Relaxed crystal structures

Gd7Y3Pd6 (P-62m), relaxed in r2SCAN:
{"group": "P-62m", "cell": {"a": 8.51, "c": 6.3}, "sites": [["Gd", "4h", "1/3", "2/3", 0.2518], ["Gd", "3f", 0.2428, 0, 0], ["Y", "3g", 0.7557, 0, 0.5], ["Pd", "3f", 0.6032, 0, 0], ["Pd", "3g", 0.3959, 0, 0.5]]}

GdScPd (P-62m), relaxed in PBE:
{"group": "P-62m", "cell": {"a": 7.188, "c": 4.747}, "sites": [["Gd", "3f", 0.4063, 0, 0], ["Pd", "1a", 0, 0, 0], ["Pd", "2d", "1/3", "2/3", 0.5], ["Sc", "3g", 0.7428, 0, 0.5]]}

Gd3Sc3Pd2Ge (P-62m), relaxed in PBE:
{"group": "P-62m", "cell": {"a": 7.498, "c": 4.35}, "sites": [["Gd", "3f", 0.4058, 0, 0], ["Ge", "1a", 0, 0, 0], ["Pd", "2d", "1/3", "2/3", 0.5], ["Sc", "3g", 0.7487, 0, 0.5]]}

GdScPd (P-62m), relaxed in r2SCAN:
{"group": "P-62m", "cell": {"a": 7.141, "c": 4.768}, "sites": [["Gd", "3f", 0.4031, 0, 0], ["Pd", "1a", 0, 0, 0], ["Pd", "2d", "1/3", "2/3", 0.5], ["Sc", "3g", 0.7415, 0, 0.5]]}

Gd3Sc3Pd2Ag (P-62m), relaxed in PBE:
{"group": "P-62m", "cell": {"a": 7.221, "c": 4.824}, "sites": [["Gd", "3f", 0.4132, 0, 0], ["Ag", "1a", 0, 0, 0], ["Pd", "2d", "1/3", "2/3", 0.5], ["Sc", "3g", 0.7372, 0, 0.5]]}

CaGdPd (P-62m), relaxed in PBE:
{"group": "P-62m", "cell": {"a": 7.757, "c": 4.673}, "sites": [["Ca", "3f", 0.4116, 0, 0], ["Pd", "1a", 0, 0, 0], ["Pd", "2d", "1/3", "2/3", 0.5], ["Gd", "3g", 0.7439, 0, 0.5]]}

Gd3Sc3Pd2Pt (P-62m), relaxed in r2SCAN:
{"group": "P-62m", "cell": {"a": 7.161, "c": 4.696}, "sites": [["Gd", "3f", 0.4051, 0, 0], ["Pt", "1a", 0, 0, 0], ["Pd", "2d", "1/3", "2/3", 0.5], ["Sc", "3g", 0.7466, 0, 0.5]]}

Gd3Sc3IrPd2 (P-62m), relaxed in PBE:
{"group": "P-62m", "cell": {"a": 7.229, "c": 4.601}, "sites": [["Gd", "3f", 0.405, 0, 0], ["Ir", "1a", 0, 0, 0], ["Pd", "2d", "1/3", "2/3", 0.5], ["Sc", "3g", 0.7531, 0, 0.5]]}

Gd3Sc3IrPd2 (P-62m), relaxed in r2SCAN:
{"group": "P-62m", "cell": {"a": 7.169, "c": 4.63}, "sites": [["Gd", "3f", 0.4042, 0, 0], ["Ir", "1a", 0, 0, 0], ["Pd", "2d", "1/3", "2/3", 0.5], ["Sc", "3g", 0.7515, 0, 0.5]]}

Gd3Sc3OsPd2 (P-62m), relaxed in r2SCAN:
{"group": "P-62m", "cell": {"a": 7.194, "c": 4.58}, "sites": [["Gd", "3f", 0.4051, 0, 0], ["Os", "1a", 0, 0, 0], ["Pd", "2d", "1/3", "2/3", 0.5], ["Sc", "3g", 0.7543, 0, 0.5]]}
